Relaxed structures from a DFT study of P on Al's site in Al2O3 (R-3c)

They can include metastable forms and reference structures, such as a clean host or a free molecule. Learned potentials proposed many of the starting structures, and made any amorphous part.

A periodic cell (Al75O114P), relaxed in r2SCAN:
190
Lattice="4.7594 10.9914 -4.332 7.1392 -9.6175 -4.332 -11.8986 -1.3739 -4.332" pbc="T T T"
O -0.732 -1.488 -11.915
O 1.649 0.11 -11.899
O -0.932 1.372 -11.904
Al -0.007 -0.005 -11.06
Al -0.004 -2.75 -10.583
Al -2.384 1.373 -10.578
Al 2.379 1.374 -10.565
O -3.831 -4.135 -9.753
O 3.101 -2.868 -9.757
O 0.723 -1.269 -9.752
O 5.5 -1.266 -9.756
O -1.467 -0.009 -9.756
O 3.308 -0.004 -9.756
O 0.722 1.258 -9.756
O 5.496 1.261 -9.752
O -1.656 2.869 -9.757
O 3.108 2.867 -9.756
O 0.918 4.129 -9.752
O -1.643 -5.379 -9.74
O 0.918 -4.124 -9.745
O -1.657 -2.859 -9.745
O -4.044 -1.269 -9.746
O -4.038 1.259 -9.742
O -3.837 4.122 -9.746
O -1.651 5.388 -9.745
Al -4.762 -5.497 -8.9
Al 0.005 -5.486 -8.889
Al -2.386 -1.368 -8.91
Al 2.379 -1.37 -8.915
Al 7.136 -1.383 -8.91
Al 0.003 2.745 -8.915
Al 4.755 2.745 -8.915
Al -4.764 2.75 -8.909
Al -2.374 6.859 -8.889
Al -4.761 -8.246 -8.389
Al -2.382 -4.117 -8.42
Al 2.382 -4.122 -8.424
Al -4.784 0.001 -8.423
Al 0.008 0.009 -8.409
Al 4.746 0.002 -8.409
Al 9.515 -0.004 -8.42
Al -2.381 4.119 -8.424
Al 2.383 4.109 -8.409
Al -4.758 8.243 -8.389
O -0.921 -9.618 -7.567
O -3.11 -8.354 -7.567
O -5.491 -6.756 -7.576
O -0.727 -6.75 -7.572
O -3.303 -5.493 -7.583
O 1.46 -5.492 -7.578
O -5.493 -4.231 -7.58
O -0.731 -4.226 -7.578
O 4.037 -4.248 -7.586
O 6.426 -2.654 -7.586
O -3.121 -2.636 -7.584
O 1.644 -2.65 -7.581
O -5.726 -1.361 -7.579
O -0.929 -1.368 -7.576
O 3.858 -1.434 -7.648
O 8.602 -1.385 -7.584
O -3.133 -0.117 -7.586
O 1.662 -0.128 -7.608
O 6.407 -0.121 -7.576
O -5.508 1.486 -7.574
O -0.791 1.497 -7.648
O 4.038 1.503 -7.608
O 8.784 1.48 -7.578
O -3.318 2.749 -7.586
O 1.437 2.746 -7.608
O 6.231 2.749 -7.581
O -5.494 4.012 -7.578
O -0.738 4.022 -7.581
O 8.785 4.011 -7.578
O 4.071 4.058 -7.648
O -7.869 5.602 -7.58
O -3.107 5.602 -7.578
O 1.659 5.609 -7.576
O -5.683 6.866 -7.576
O -0.915 6.867 -7.578
O -3.103 8.125 -7.572
Al 4.77 -2.76 -6.756
Al -2.396 1.37 -6.756
Al 4.764 5.511 -6.756
Al -7.139 -6.87 -6.736
Al -2.381 -6.862 -6.728
Al 2.378 -6.87 -6.736
Al 9.522 -2.758 -6.743
Al -4.77 -2.746 -6.743
Al -0.004 -2.742 -6.738
Al -7.121 1.424 -6.681
Al 7.135 1.367 -6.738
Al -4.76 5.496 -6.736
Al 0.007 5.495 -6.738
Al -2.373 9.614 -6.728
Al 2.379 1.374 -6.618
Al 2.382 -9.62 -6.251
Al -4.76 -5.492 -6.251
Al 4.748 -5.495 -6.256
Al -2.396 -1.378 -6.264
Al 2.391 -1.396 -6.299
Al 7.15 -1.387 -6.264
Al -0.026 2.748 -6.299
Al -4.754 2.756 -6.256
Al 4.772 2.769 -6.299
Al 2.384 6.885 -6.264
Al 7.143 6.86 -6.256
Al 0.001 -5.492 -6.246
Al -7.126 -1.389 -6.218
Al -9.513 2.767 -6.218
Al -2.377 6.866 -6.246
O 3.241 0.001 -5.599
O 0.759 1.313 -5.599
O 3.137 2.806 -5.599
O 3.111 -8.135 -5.413
O 0.932 -6.871 -5.425
O 5.669 -6.872 -5.404
O -1.655 -5.596 -5.424
O 3.108 -5.609 -5.414
O 7.863 -5.611 -5.401
O -8.783 -4.02 -5.404
O -4.028 -4.006 -5.413
O 0.73 -4.003 -5.41
O 5.493 -4.025 -5.416
O -6.217 -2.759 -5.408
O 3.311 -2.769 -5.426
O -1.457 -2.734 -5.414
O -8.775 -1.496 -5.374
O -4.045 -1.486 -5.421
O 0.746 -1.474 -5.397
O 5.514 -1.521 -5.419
O -6.412 0.117 -5.401
O -1.695 0.106 -5.419
O -8.596 1.392 -5.374
O -3.853 1.377 -5.416
O 5.662 1.383 -5.397
O -6.406 2.648 -5.404
O -1.674 2.638 -5.426
O -4.032 4.233 -5.414
O 0.73 4.212 -5.397
O 5.501 4.252 -5.426
O -1.452 5.49 -5.41
O 3.318 5.536 -5.419
O 0.74 6.75 -5.414
O 5.498 6.769 -5.416
O 3.115 8.367 -5.421
O 0.924 9.613 -5.413
Al 4.747 -8.244 -4.557
Al -2.372 -4.12 -4.578
Al 2.383 -4.12 -4.577
Al -4.76 0.002 -4.568
Al -0.033 0.03 -4.647
Al 4.749 -0.044 -4.647
Al -2.381 4.117 -4.577
Al 2.422 4.134 -4.647
Al 4.761 8.242 -4.568
Al -9.519 0 -4.535
Al 2.378 -6.868 -4.092
Al 4.757 -2.755 -4.099
Al -4.755 -2.749 -4.088
Al 0.013 -2.728 -4.091
Al -7.141 1.375 -4.057
Al -2.386 1.379 -4.099
Al 0.01 5.474 -4.091
Al 4.766 5.497 -4.099
P 2.379 1.374 -3.811
O 1.66 -5.372 -3.254
O -0.916 -4.099 -3.254
O -3.102 -2.85 -3.252
O -5.485 -1.263 -3.251
O 4.022 -1.249 -3.253
O -0.714 1.262 -3.253
O 3.829 4.108 -3.253
O 3.841 -4.119 -3.246
O 1.661 -2.843 -3.242
O -0.696 -1.231 -3.247
O -3.298 0.002 -3.248
O -5.485 1.263 -3.244
O -3.109 2.854 -3.246
O -0.914 4.104 -3.242
O 1.661 5.339 -3.247
O 1.521 0.058 -3.111
O 3.947 1.288 -3.111
O 1.669 2.774 -3.111
Al -2.374 -1.367 -2.411
Al 2.413 -1.416 -2.349
Al -0.053 2.739 -2.349
Al -0.02 -0.005 -1.886
O 0.927 -1.376 -1.069
O -1.661 -0.107 -1.076
O 0.711 1.477 -1.042

A periodic cell (Al75O114P, charge -1, net moment 1 μB), relaxed in r2SCAN:
190
Lattice="4.7594 10.9914 -4.332 7.1392 -9.6175 -4.332 -11.8986 -1.3739 -4.332" pbc="T T T"
O -0.746 -1.501 -11.92
O 1.672 0.105 -11.92
O -0.928 1.396 -11.92
Al 0 0 -11.102
Al 0.007 -2.75 -10.574
Al -2.385 1.369 -10.575
Al 2.377 1.381 -10.575
O 0.731 -1.26 -9.756
O -1.457 -0.003 -9.756
O 0.725 1.263 -9.756
O -1.653 -5.383 -9.746
O -3.837 -4.107 -9.744
O 0.919 -4.128 -9.738
O -1.649 -2.86 -9.749
O 3.11 -2.862 -9.744
O -4.034 -1.262 -9.744
O 5.475 -1.269 -9.745
O 3.3 0.002 -9.749
O -4.035 1.267 -9.738
O 5.488 1.26 -9.746
O -1.653 2.857 -9.749
O 3.114 2.86 -9.738
O -3.836 4.122 -9.746
O 0.923 4.124 -9.743
O -1.64 5.376 -9.745
Al -4.763 -5.469 -8.908
Al -0.003 -5.495 -8.903
Al -2.382 -1.373 -8.901
Al 2.379 -1.376 -8.901
Al 7.118 -1.39 -8.908
Al -4.758 2.749 -8.903
Al 0.001 2.749 -8.901
Al 4.759 2.745 -8.903
Al -2.357 6.859 -8.908
Al -4.738 -8.192 -8.418
Al -2.377 -4.117 -8.416
Al 2.378 -4.122 -8.416
Al -4.759 0.001 -8.416
Al 0 0 -8.43
Al 4.753 0.001 -8.417
Al 9.464 -0.008 -8.417
Al -2.378 4.116 -8.417
Al 2.38 4.12 -8.416
Al -4.727 8.2 -8.417
O -0.906 -9.609 -7.576
O -0.725 -6.755 -7.577
O -5.491 -6.745 -7.574
O -3.298 -5.486 -7.571
O 1.459 -5.497 -7.577
O -5.487 -4.227 -7.581
O -0.723 -4.235 -7.589
O 4.026 -4.229 -7.58
O -3.112 -2.633 -7.589
O 1.649 -2.639 -7.588
O 6.404 -2.638 -7.581
O -5.676 -1.373 -7.58
O -0.924 -1.374 -7.597
O 3.836 -1.378 -7.589
O 8.586 -1.383 -7.574
O -3.11 -0.109 -7.588
O 1.651 -0.113 -7.597
O 6.4 -0.112 -7.572
O -5.49 1.485 -7.578
O -0.728 1.486 -7.597
O 4.029 1.491 -7.589
O -3.307 2.743 -7.589
O 1.46 2.747 -7.588
O 6.212 2.75 -7.577
O -5.488 4.004 -7.577
O -0.725 4.011 -7.589
O 4.031 4.012 -7.578
O 8.774 4.02 -7.575
O -7.869 5.588 -7.575
O -3.104 5.598 -7.572
O 1.648 5.601 -7.58
O -0.919 6.865 -7.581
O -3.097 8.127 -7.574
O -3.092 -8.339 -7.545
O 8.767 1.492 -7.547
O -5.677 6.846 -7.546
Al -7.141 -6.865 -6.732
Al -2.372 -6.859 -6.726
Al 2.38 -6.868 -6.738
Al 9.515 -2.752 -6.732
Al -4.752 -2.742 -6.738
Al -0.001 -2.738 -6.74
Al 4.75 -2.744 -6.738
Al -7.138 1.372 -6.738
Al -2.371 1.369 -6.74
Al 2.371 1.368 -6.74
Al 7.126 1.376 -6.727
Al -4.755 5.483 -6.726
Al 0.001 5.486 -6.738
Al 4.757 5.495 -6.738
Al -2.376 9.616 -6.732
Al 2.387 -9.628 -6.253
Al -4.754 -5.495 -6.256
Al 0.001 -5.492 -6.257
Al 4.766 -5.497 -6.262
Al -7.144 -1.379 -6.262
Al 7.135 -1.37 -6.256
Al -9.533 2.747 -6.253
Al -4.756 2.744 -6.257
Al 4.755 2.746 -6.257
Al -2.382 6.864 -6.256
Al 2.377 6.875 -6.262
Al 7.144 6.881 -6.253
Al -2.362 -1.365 -6.244
Al 2.362 -1.363 -6.244
Al -0.001 2.727 -6.243
O -1.472 -2.791 -5.468
O 3.152 0.12 -5.469
O -1.681 2.669 -5.469
O 3.081 -8.12 -5.406
O 0.912 -6.865 -5.411
O 5.683 -6.875 -5.414
O -1.65 -5.612 -5.414
O 3.11 -5.604 -5.413
O 7.861 -5.544 -5.414
O -8.736 -4.035 -5.414
O -4.034 -4.013 -5.415
O 0.733 -4.022 -5.418
O 5.482 -4.005 -5.413
O -6.211 -2.746 -5.413
O 3.3 -2.742 -5.415
O -8.798 -1.485 -5.414
O -4.026 -1.488 -5.415
O 0.719 -1.498 -5.431
O 5.491 -1.487 -5.415
O -6.409 0.108 -5.413
O -1.658 0.125 -5.431
O -8.571 1.392 -5.406
O -3.85 1.376 -5.418
O 0.937 1.372 -5.431
O 5.684 1.377 -5.414
O -6.401 2.642 -5.411
O 3.116 2.646 -5.419
O -4.035 4.234 -5.414
O 0.724 4.229 -5.415
O 5.489 4.222 -5.411
O -1.459 5.499 -5.415
O 3.298 5.494 -5.413
O 5.49 6.726 -5.406
O 0.727 6.751 -5.413
O 3.111 8.359 -5.413
O 0.873 9.582 -5.414
Al -2.381 -4.123 -4.578
Al 2.379 -4.117 -4.572
Al -4.756 -0.003 -4.572
Al 4.76 0 -4.578
Al -2.381 4.123 -4.578
Al 2.375 4.119 -4.572
Al 4.71 -8.198 -4.542
Al -9.456 0.021 -4.543
Al 4.744 8.176 -4.542
Al -0.001 0 -4.395
Al 2.358 -6.86 -4.09
Al -0.006 -2.755 -4.115
Al -4.759 -2.748 -4.089
Al 4.758 -2.747 -4.089
Al -7.12 1.387 -4.089
Al -2.383 1.382 -4.115
Al 2.388 1.372 -4.114
Al -0.001 5.494 -4.088
Al 4.761 5.471 -4.089
O -0.818 -1.35 -3.379
O 1.577 -0.034 -3.38
O -0.761 1.382 -3.379
O -0.925 -4.137 -3.255
O 3.843 -4.127 -3.252
O 1.656 -2.877 -3.257
O -5.496 -1.266 -3.252
O -3.32 0.003 -3.256
O 4.044 1.268 -3.255
O -3.121 2.869 -3.256
O 1.663 2.873 -3.257
O 1.652 5.392 -3.252
O 1.648 -5.387 -3.244
O -3.12 -2.873 -3.249
O 4.047 -1.266 -3.249
O -5.49 1.265 -3.244
O -0.928 4.137 -3.249
O 3.84 4.121 -3.244
Al -2.349 -1.368 -2.457
Al 2.356 -1.35 -2.457
Al -0.009 2.716 -2.456
P -0.002 -0.003 -1.302
O 1.032 -1.574 -1.053
O -1.877 -0.112 -1.052
O 0.845 1.688 -1.052
